Relaxed structures from a DFT study of Ru at the Σ5 (210)[001] symmetric tilt grain boundary in fcc Cu

They can include metastable forms and reference structures, such as a clean host or a free molecule. Learned potentials proposed many of the starting structures, and made any amorphous part.

A bicrystal and its third vector (Cu179Ru, net moment 0.3 μB), relaxed in r2SCAN:
180
Lattice="10.727 0 -0.0001 3.5757 7.9954 0.0002 -0.0002 0.0008 24.6789" pbc="T T T"
Cu 2.681 3.899 0
Cu 6.258 3.901 0
Cu 9.831 3.901 0
Cu 4.468 7.899 0
Cu 8.045 7.895 0
Cu 11.618 7.898 0
Cu 4.468 2.354 1.132
Cu 8.044 2.355 1.133
Cu 11.619 2.356 1.133
Cu 6.256 6.352 1.133
Cu 9.832 6.352 1.133
Cu 13.406 6.352 1.133
Cu 2.681 0.767 1.67
Cu 6.256 0.767 1.669
Cu 9.831 0.767 1.669
Cu 4.468 4.765 1.671
Cu 8.044 4.766 1.672
Cu 11.619 4.766 1.669
Cu 2.681 3.202 2.559
Cu 6.256 3.201 2.559
Cu 9.832 3.202 2.559
Cu 4.468 7.198 2.558
Cu 8.044 7.198 2.56
Cu 11.62 7.198 2.559
Cu 0.892 1.56 3.398
Cu 4.469 1.561 3.399
Cu 8.044 1.561 3.4
Cu 2.679 5.559 3.402
Cu 6.255 5.559 3.402
Cu 9.834 5.559 3.402
Cu 4.468 3.978 4.154
Cu 8.043 3.979 4.151
Cu 11.619 3.979 4.153
Cu 6.256 7.976 4.153
Cu 9.833 7.976 4.151
Cu 13.406 7.976 4.151
Cu 2.679 2.38 4.961
Cu 6.257 2.381 4.962
Cu 9.832 2.381 4.962
Cu 4.467 6.378 4.964
Cu 8.045 6.376 4.965
Cu 11.62 6.377 4.964
Cu 0.89 0.776 5.773
Cu 4.47 0.777 5.772
Cu 8.044 0.776 5.775
Cu 2.683 4.771 5.78
Cu 6.255 4.774 5.78
Cu 9.83 4.773 5.778
Cu 4.468 3.176 6.556
Cu 8.043 3.18 6.553
Cu 11.621 3.176 6.555
Cu 6.256 7.177 6.553
Cu 9.833 7.177 6.552
Cu 13.406 7.175 6.552
Cu 2.68 1.572 7.365
Cu 6.258 1.577 7.364
Cu 9.829 1.576 7.364
Cu 4.465 5.57 7.372
Cu 8.045 5.573 7.37
Cu 11.62 5.566 7.363
Cu 2.681 3.968 8.187
Cu 6.255 3.977 8.179
Cu 9.831 3.973 8.179
Cu 4.462 7.974 8.17
Cu 8.048 7.972 8.169
Cu 11.621 7.969 8.175
Cu 4.47 2.392 8.933
Cu 8.044 2.395 8.932
Cu 11.617 2.392 8.935
Cu 6.251 6.391 8.926
Cu 9.843 6.386 8.929
Cu 13.399 6.386 8.93
Cu 2.682 0.754 9.765
Cu 6.263 0.758 9.763
Cu 9.82 0.757 9.768
Cu 4.468 4.745 9.78
Cu 11.621 4.742 9.775
Cu 8.04 4.758 9.773
Cu 4.442 7.182 10.625
Cu 8.07 7.184 10.626
Cu 2.682 3.174 10.69
Cu 6.262 3.2 10.654
Cu 9.824 3.185 10.66
Cu 11.619 7.182 10.667
Cu 0.88 1.593 11.201
Cu 4.486 1.598 11.201
Cu 8.037 1.597 11.206
Cu 2.678 5.586 11.204
Cu 6.256 5.628 11.205
Cu 9.834 5.588 11.204
Cu 6.251 0.036 12.339
Cu 9.831 0.041 12.339
Ru 2.683 0.08 12.339
Cu 4.479 4.044 12.339
Cu 8.038 4.047 12.339
Cu 11.61 4.045 12.339
Cu 0.882 1.598 13.477
Cu 4.484 1.6 13.477
Cu 8.036 1.602 13.472
Cu 2.678 5.591 13.473
Cu 6.252 5.629 13.472
Cu 9.834 5.592 13.474
Cu 2.683 3.179 13.991
Cu 6.259 3.202 14.024
Cu 9.823 3.188 14.018
Cu 11.619 7.186 14.011
Cu 4.442 7.187 14.054
Cu 8.067 7.185 14.052
Cu 2.681 0.758 14.915
Cu 6.262 0.76 14.915
Cu 9.82 0.761 14.91
Cu 4.467 4.749 14.9
Cu 11.622 4.746 14.902
Cu 8.039 4.761 14.903
Cu 4.469 2.396 15.745
Cu 8.042 2.398 15.746
Cu 11.616 2.396 15.743
Cu 9.842 6.39 15.749
Cu 13.398 6.39 15.748
Cu 6.251 6.394 15.752
Cu 2.68 3.971 16.493
Cu 6.255 3.979 16.499
Cu 9.83 3.976 16.499
Cu 4.461 7.977 16.509
Cu 8.047 7.975 16.509
Cu 11.62 7.972 16.503
Cu 2.679 1.576 17.314
Cu 6.258 1.58 17.314
Cu 9.828 1.579 17.314
Cu 4.464 5.574 17.307
Cu 8.044 5.575 17.307
Cu 11.62 5.569 17.315
Cu 4.467 3.179 18.122
Cu 8.042 3.183 18.126
Cu 11.62 3.179 18.123
Cu 6.255 7.18 18.125
Cu 9.832 7.18 18.126
Cu 13.405 7.178 18.126
Cu 0.89 0.778 18.905
Cu 4.469 0.779 18.906
Cu 8.043 0.778 18.902
Cu 2.682 4.773 18.899
Cu 6.254 4.776 18.898
Cu 9.83 4.775 18.9
Cu 2.679 2.382 19.718
Cu 6.257 2.383 19.716
Cu 9.831 2.383 19.716
Cu 4.466 6.38 19.714
Cu 8.044 6.378 19.713
Cu 11.62 6.379 19.714
Cu 4.468 3.98 20.524
Cu 8.043 3.981 20.527
Cu 11.619 3.981 20.525
Cu 6.256 7.978 20.525
Cu 9.832 7.978 20.527
Cu 13.406 7.978 20.528
Cu 0.892 1.562 21.281
Cu 4.468 1.563 21.279
Cu 8.043 1.562 21.278
Cu 2.679 5.56 21.277
Cu 6.255 5.561 21.277
Cu 9.833 5.561 21.277
Cu 2.68 3.203 22.12
Cu 6.256 3.203 22.119
Cu 9.831 3.203 22.119
Cu 4.468 7.2 22.12
Cu 8.044 7.199 22.119
Cu 11.619 7.2 22.119
Cu 2.68 0.769 23.008
Cu 6.256 0.769 23.009
Cu 9.83 0.769 23.009
Cu 4.468 4.766 23.007
Cu 8.043 4.767 23.006
Cu 11.619 4.767 23.009
Cu 4.468 2.356 23.546
Cu 8.043 2.356 23.546
Cu 11.618 2.357 23.546
Cu 6.255 6.353 23.546
Cu 9.832 6.353 23.546
Cu 13.406 6.354 23.546

A bicrystal and its third vector (Cu59Ru, net moment 0.8 μB), relaxed in r2SCAN:
60
Lattice="5.3635 -3.9977 -0.0001 1.7878 3.9977 0.0001 0.0001 0.0008 24.7129" pbc="T T T"
Cu 0.891 -0.093 0
Cu 4.464 -0.088 0
Cu 2.68 -1.636 1.133
Cu 6.253 -1.636 1.132
Cu 4.468 -3.224 1.67
Cu 2.678 0.776 1.673
Cu 4.467 -0.788 2.558
Cu 2.679 3.21 2.556
Cu 0.891 1.571 3.399
Cu 4.469 1.569 3.399
Cu 2.679 -0.008 4.151
Cu 6.258 -0.009 4.154
Cu 4.468 -1.604 4.963
Cu 2.681 2.393 4.959
Cu 0.894 0.792 5.775
Cu 4.469 0.789 5.771
Cu 2.68 -0.802 6.553
Cu 6.26 -0.803 6.554
Cu 4.471 -2.404 7.362
Cu 2.683 1.591 7.364
Cu 0.895 -0.007 8.176
Cu 4.472 -0.001 8.166
Cu 2.683 -1.588 8.93
Cu 6.261 -1.588 8.93
Cu 4.474 -3.221 9.765
Cu 2.683 0.773 9.771
Cu 4.497 -0.78 10.618
Cu 2.661 3.192 10.658
Cu 0.881 1.602 11.214
Cu 4.492 1.647 11.215
Cu 6.245 0.036 12.357
Ru 2.71 0.1 12.357
Cu 0.881 1.604 13.5
Cu 4.492 1.649 13.498
Cu 4.497 -0.778 14.096
Cu 2.661 3.194 14.056
Cu 4.473 -3.218 14.948
Cu 2.683 0.775 14.943
Cu 2.683 -1.586 15.783
Cu 6.261 -1.586 15.784
Cu 0.895 -0.005 16.537
Cu 4.472 0.001 16.548
Cu 2.683 1.594 17.349
Cu 4.47 -2.401 17.351
Cu 2.679 -0.8 18.16
Cu 6.259 -0.8 18.16
Cu 0.894 0.795 18.939
Cu 4.469 0.791 18.942
Cu 4.468 -1.602 19.75
Cu 2.681 2.395 19.754
Cu 2.679 -0.005 20.562
Cu 6.257 -0.007 20.559
Cu 0.891 1.574 21.315
Cu 4.469 1.572 21.314
Cu 4.467 -0.786 22.154
Cu 2.679 3.213 22.157
Cu 4.468 -3.221 23.043
Cu 2.678 0.779 23.041
Cu 2.68 -1.633 23.58
Cu 6.253 -1.633 23.581

A bicrystal and its third vector (Cu29Ru, net moment 1.2 μB), relaxed in r2SCAN:
30
Lattice="3.5757 0 -0.0001 -1.7878 3.9977 0 -0.001 -0.0004 24.7626" pbc="T T T"
Cu -0.896 3.904 0.001
Cu 0.892 2.351 1.133
Cu 2.68 0.765 1.675
Cu -0.896 3.202 2.556
Cu 0.892 1.562 3.4
Cu 0.892 3.979 4.154
Cu -0.896 2.386 4.96
Cu 0.892 0.783 5.773
Cu 0.892 3.189 6.556
Cu 2.679 1.587 7.364
Cu -0.897 3.988 8.17
Cu 0.891 2.4 8.931
Cu 2.678 0.77 9.769
Cu -0.897 3.196 10.621
Cu 0.89 1.622 11.232
Ru 2.678 0.047 12.382
Cu 0.889 1.622 13.532
Cu -0.898 3.196 14.143
Cu 2.677 0.771 14.996
Cu 0.89 2.401 15.833
Cu -0.898 3.989 16.594
Cu 2.678 1.588 17.401
Cu 0.89 3.19 18.208
Cu 0.89 0.784 18.992
Cu -0.898 2.387 19.804
Cu 0.89 3.981 20.611
Cu 0.89 1.563 21.364
Cu -0.898 3.203 22.208
Cu 2.678 0.766 23.09
Cu 0.89 2.352 23.631
